Relaxed structures from a DFT study of Ru(CH2CHCCH2) adsorbed on Ru(10-15)

They can include metastable forms and reference structures, such as a clean host or a free molecule. Learned potentials proposed many of the starting structures, and made any amorphous part.

A slab (C4H5Ru81), relaxed in rev-vdW-DF2 with the first 40 atoms held:
90
Lattice="12.5651 0 0 -1.1695 10.7792 0 0 0 25" pbc="T T F"
Ru 6.883 0.747 6
Ru 6.591 3.442 6
Ru 6.299 6.136 6
Ru 6.006 8.831 6
Ru 0.308 0.034 6.134
Ru 0.016 2.728 6.134
Ru -0.276 5.423 6.134
Ru -0.569 8.118 6.134
Ru 4.544 1.856 6.803
Ru 4.252 4.551 6.803
Ru 3.96 7.246 6.803
Ru 3.667 9.941 6.803
Ru 10.535 1.143 6.937
Ru 10.242 3.838 6.937
Ru 9.95 6.533 6.937
Ru 9.657 9.227 6.937
Ru 2.498 0.271 7.607
Ru 2.205 2.966 7.607
Ru 1.913 5.661 7.607
Ru 1.621 8.355 7.607
Ru 8.196 2.252 7.741
Ru 7.903 4.947 7.741
Ru 7.611 7.642 7.741
Ru 7.318 10.337 7.741
Ru 0.159 1.381 8.411
Ru -0.134 4.075 8.411
Ru -0.426 6.77 8.411
Ru -0.718 9.465 8.411
Ru 6.149 0.667 8.544
Ru 5.857 3.362 8.544
Ru 5.564 6.057 8.544
Ru 5.272 8.752 8.544
Ru 10.385 2.49 9.214
Ru 10.092 5.185 9.214
Ru 9.8 7.88 9.214
Ru 9.508 10.574 9.214
Ru 3.81 1.777 9.348
Ru 3.518 4.471 9.348
Ru 3.225 7.166 9.348
Ru 2.933 9.861 9.348
Ru 8.338 0.905 10.004
Ru 8.049 3.605 10.024
Ru 7.753 6.3 10.005
Ru 7.474 8.992 10.008
Ru 1.758 0.192 10.108
Ru 1.474 2.888 10.128
Ru 1.179 5.583 10.123
Ru 0.892 8.282 10.114
Ru 5.997 2.023 10.794
Ru 5.721 4.707 10.781
Ru 5.412 7.405 10.797
Ru 5.117 10.096 10.799
Ru 11.977 1.301 10.929
Ru 11.688 3.994 10.935
Ru 11.391 6.695 10.925
Ru 11.083 9.383 10.945
Ru 3.897 0.401 11.614
Ru 3.637 3.123 11.63
Ru 3.333 5.818 11.64
Ru 3.055 8.508 11.649
Ru 9.04 7.792 11.739
Ru 8.746 10.502 11.737
Ru 9.642 2.358 11.762
Ru 9.337 5.172 11.766
Ru 1.606 1.513 12.328
Ru 1.288 4.229 12.331
Ru 1.02 6.961 12.327
Ru 0.682 9.617 12.329
Ru 7.541 0.778 12.464
Ru 6.949 6.236 12.474
Ru 6.68 8.903 12.469
Ru 7.3 3.488 12.616
Ru 11.847 2.657 13.111
Ru 11.563 5.345 13.104
Ru 11.319 8.02 13.088
Ru 11.02 10.767 13.086
Ru 5.287 1.931 13.239
Ru 4.728 7.353 13.23
Ru 4.437 10.023 13.23
Ru 4.959 4.671 13.259
Ru 9.717 3.838 13.832
C 6.217 3.082 14.669
H 7.937 1.818 14.867
C 7.636 2.874 14.881
C 5.452 4.156 15.261
C 8.567 3.766 15.561
H 4.441 3.894 15.61
H 8.202 4.757 15.857
H 5.959 4.879 15.913
H 9.235 3.3 16.302

A slab (C4H5Ru81), relaxed in rev-vdW-DF2 with the first 40 atoms held:
90
Lattice="12.5651 0 0 -1.1695 10.7792 0 0 0 25" pbc="T T F"
Ru 6.883 0.747 6
Ru 6.591 3.442 6
Ru 6.299 6.136 6
Ru 6.006 8.831 6
Ru 0.308 0.034 6.134
Ru 0.016 2.728 6.134
Ru -0.276 5.423 6.134
Ru -0.569 8.118 6.134
Ru 4.544 1.856 6.803
Ru 4.252 4.551 6.803
Ru 3.96 7.246 6.803
Ru 3.667 9.941 6.803
Ru 10.535 1.143 6.937
Ru 10.242 3.838 6.937
Ru 9.95 6.533 6.937
Ru 9.657 9.227 6.937
Ru 2.498 0.271 7.607
Ru 2.205 2.966 7.607
Ru 1.913 5.661 7.607
Ru 1.621 8.355 7.607
Ru 8.196 2.252 7.741
Ru 7.903 4.947 7.741
Ru 7.611 7.642 7.741
Ru 7.318 10.337 7.741
Ru 0.159 1.381 8.411
Ru -0.134 4.075 8.411
Ru -0.426 6.77 8.411
Ru -0.718 9.465 8.411
Ru 6.149 0.667 8.544
Ru 5.857 3.362 8.544
Ru 5.564 6.057 8.544
Ru 5.272 8.752 8.544
Ru 10.385 2.49 9.214
Ru 10.092 5.185 9.214
Ru 9.8 7.88 9.214
Ru 9.508 10.574 9.214
Ru 3.81 1.777 9.348
Ru 3.518 4.471 9.348
Ru 3.225 7.166 9.348
Ru 2.933 9.861 9.348
Ru 8.35 0.904 10.007
Ru 8.055 3.598 10.004
Ru 7.751 6.3 9.98
Ru 7.461 8.988 10.004
Ru 1.768 0.192 10.114
Ru 1.473 2.884 10.113
Ru 1.179 5.581 10.127
Ru 0.882 8.275 10.121
Ru 5.992 2.014 10.797
Ru 5.707 4.711 10.795
Ru 5.428 7.407 10.788
Ru 5.121 10.101 10.795
Ru 11.963 1.3 10.947
Ru 11.68 3.998 10.932
Ru 11.396 6.694 10.939
Ru 11.093 9.392 10.93
Ru 3.621 3.127 11.643
Ru 3.327 5.81 11.625
Ru 3.035 8.527 11.637
Ru 3.933 0.425 11.656
Ru 9.631 2.404 11.734
Ru 9.328 5.057 11.739
Ru 8.75 10.485 11.734
Ru 9.043 7.823 11.782
Ru 1.566 1.535 12.33
Ru 1.317 4.212 12.328
Ru 0.992 6.923 12.334
Ru 0.715 9.642 12.332
Ru 7.546 0.823 12.467
Ru 7.27 3.472 12.45
Ru 6.668 8.912 12.472
Ru 7.004 6.231 12.569
Ru 11.902 2.686 13.088
Ru 11.51 5.367 13.116
Ru 11.273 8.043 13.105
Ru 11.027 10.722 13.088
Ru 5.317 1.939 13.23
Ru 4.658 7.369 13.242
Ru 4.438 10.04 13.228
Ru 5.06 4.626 13.317
Ru 9.398 6.411 13.893
C 6.612 5.525 14.481
C 5.38 6.091 14.944
H 8.238 4.154 15.039
H 5.312 7.269 14.988
C 7.865 5.182 15.12
H 4.913 5.739 15.877
C 8.608 6.115 15.89
H 8.139 7.059 16.189
H 9.409 5.752 16.539

A slab (C4H5Ru81), relaxed in rev-vdW-DF2 with the first 40 atoms held:
90
Lattice="12.5651 0 0 -1.1695 10.7792 0 0 0 25" pbc="T T F"
Ru 6.883 0.747 6
Ru 6.591 3.442 6
Ru 6.299 6.136 6
Ru 6.006 8.831 6
Ru 0.308 0.034 6.134
Ru 0.016 2.728 6.134
Ru -0.276 5.423 6.134
Ru -0.569 8.118 6.134
Ru 4.544 1.856 6.803
Ru 4.252 4.551 6.803
Ru 3.96 7.246 6.803
Ru 3.667 9.941 6.803
Ru 10.535 1.143 6.937
Ru 10.242 3.838 6.937
Ru 9.95 6.533 6.937
Ru 9.657 9.227 6.937
Ru 2.498 0.271 7.607
Ru 2.205 2.966 7.607
Ru 1.913 5.661 7.607
Ru 1.621 8.355 7.607
Ru 8.196 2.252 7.741
Ru 7.903 4.947 7.741
Ru 7.611 7.642 7.741
Ru 7.318 10.337 7.741
Ru 0.159 1.381 8.411
Ru -0.134 4.075 8.411
Ru -0.426 6.77 8.411
Ru -0.718 9.465 8.411
Ru 6.149 0.667 8.544
Ru 5.857 3.362 8.544
Ru 5.564 6.057 8.544
Ru 5.272 8.752 8.544
Ru 10.385 2.49 9.214
Ru 10.092 5.185 9.214
Ru 9.8 7.88 9.214
Ru 9.508 10.574 9.214
Ru 3.81 1.777 9.348
Ru 3.518 4.471 9.348
Ru 3.225 7.166 9.348
Ru 2.933 9.861 9.348
Ru 8.343 0.913 10.014
Ru 8.056 3.599 10.011
Ru 7.758 6.29 10.013
Ru 7.458 8.992 10.011
Ru 1.764 0.189 10.132
Ru 1.477 2.888 10.12
Ru 1.189 5.58 10.116
Ru 0.878 8.277 10.126
Ru 5.998 2.019 10.802
Ru 5.706 4.701 10.803
Ru 5.418 7.406 10.792
Ru 5.127 10.095 10.794
Ru 11.966 1.306 10.919
Ru 11.388 6.677 10.944
Ru 11.102 9.404 10.924
Ru 11.67 3.998 10.951
Ru 3.63 3.115 11.645
Ru 3.347 5.809 11.644
Ru 3.044 8.511 11.645
Ru 3.922 0.422 11.651
Ru 9.633 2.407 11.739
Ru 9.33 5.105 11.731
Ru 9.054 7.723 11.726
Ru 8.764 10.568 11.729
Ru 1.58 1.538 12.335
Ru 1.275 4.229 12.327
Ru 1.03 6.899 12.313
Ru 0.708 9.627 12.328
Ru 7.542 0.825 12.483
Ru 7.257 3.514 12.478
Ru 6.955 6.199 12.484
Ru 6.653 8.898 12.564
Ru 11.909 2.648 13.095
Ru 11.635 5.345 13.112
Ru 11.249 7.999 13.144
Ru 5.309 1.943 13.235
Ru 5.019 4.626 13.237
Ru 4.73 7.331 13.236
Ru 4.433 10.027 13.236
Ru 10.971 10.68 13.177
Ru 8.834 9.189 13.772
C 10.877 9.629 14.963
C -0.731 8.528 15.128
C 11.419 7.159 15.225
H 0.329 8.782 15.228
H -0.379 6.42 15.495
H 10.405 6.92 15.555
C 9.659 9.703 15.693
H 9.162 10.677 15.799
H 9.481 9.002 16.523

A slab (C4H5Ru81), relaxed in rev-vdW-DF2 with the first 40 atoms held:
90
Lattice="12.5651 0 0 -1.1695 10.7792 0 0 0 25" pbc="T T F"
Ru 6.883 0.747 6
Ru 6.591 3.442 6
Ru 6.299 6.136 6
Ru 6.006 8.831 6
Ru 0.308 0.034 6.134
Ru 0.016 2.728 6.134
Ru -0.276 5.423 6.134
Ru -0.569 8.118 6.134
Ru 4.544 1.856 6.803
Ru 4.252 4.551 6.803
Ru 3.96 7.246 6.803
Ru 3.667 9.941 6.803
Ru 10.535 1.143 6.937
Ru 10.242 3.838 6.937
Ru 9.95 6.533 6.937
Ru 9.657 9.227 6.937
Ru 2.498 0.271 7.607
Ru 2.205 2.966 7.607
Ru 1.913 5.661 7.607
Ru 1.621 8.355 7.607
Ru 8.196 2.252 7.741
Ru 7.903 4.947 7.741
Ru 7.611 7.642 7.741
Ru 7.318 10.337 7.741
Ru 0.159 1.381 8.411
Ru -0.134 4.075 8.411
Ru -0.426 6.77 8.411
Ru -0.718 9.465 8.411
Ru 6.149 0.667 8.544
Ru 5.857 3.362 8.544
Ru 5.564 6.057 8.544
Ru 5.272 8.752 8.544
Ru 10.385 2.49 9.214
Ru 10.092 5.185 9.214
Ru 9.8 7.88 9.214
Ru 9.508 10.574 9.214
Ru 3.81 1.777 9.348
Ru 3.518 4.471 9.348
Ru 3.225 7.166 9.348
Ru 2.933 9.861 9.348
Ru 8.346 0.905 10.007
Ru 8.044 3.597 9.999
Ru 7.758 6.292 10.021
Ru 7.462 8.994 10.011
Ru 1.768 0.196 10.12
Ru 1.48 2.883 10.114
Ru 1.178 5.585 10.123
Ru 0.89 8.278 10.122
Ru 5.999 2.012 10.805
Ru 5.707 4.712 10.79
Ru 5.419 7.405 10.791
Ru 5.124 10.105 10.803
Ru 11.682 3.983 10.939
Ru 11.394 6.697 10.939
Ru 11.097 9.383 10.948
Ru 11.964 1.3 10.951
Ru 3.933 0.425 11.642
Ru 3.644 3.118 11.642
Ru 3.337 5.819 11.647
Ru 3.049 8.512 11.647
Ru 9.63 2.42 11.708
Ru 9.356 5.053 11.722
Ru 9.053 7.856 11.736
Ru 8.752 10.497 11.738
Ru 1.576 1.536 12.336
Ru 1.313 4.205 12.329
Ru 0.993 6.936 12.337
Ru 0.717 9.643 12.331
Ru 7.553 0.824 12.472
Ru 7.247 3.513 12.478
Ru 6.941 6.218 12.544
Ru 6.673 8.906 12.483
Ru 11.676 5.358 13.129
Ru 11.221 8.047 13.116
Ru 11.041 10.728 13.096
Ru 5.317 1.937 13.237
Ru 11.909 2.689 13.152
Ru 5.024 4.641 13.23
Ru 4.727 7.331 13.233
Ru 4.44 10.029 13.234
Ru 9.236 6.425 13.865
H 9.818 3.133 14.51
C 10.748 3.669 14.782
C 10.646 5.126 14.812
H 11.235 3.254 15.682
C 10.225 6.143 15.742
C 8.824 6.191 16.001
H 10.895 6.954 16.042
H 8.24 5.268 16.054
H 8.406 7.052 16.527
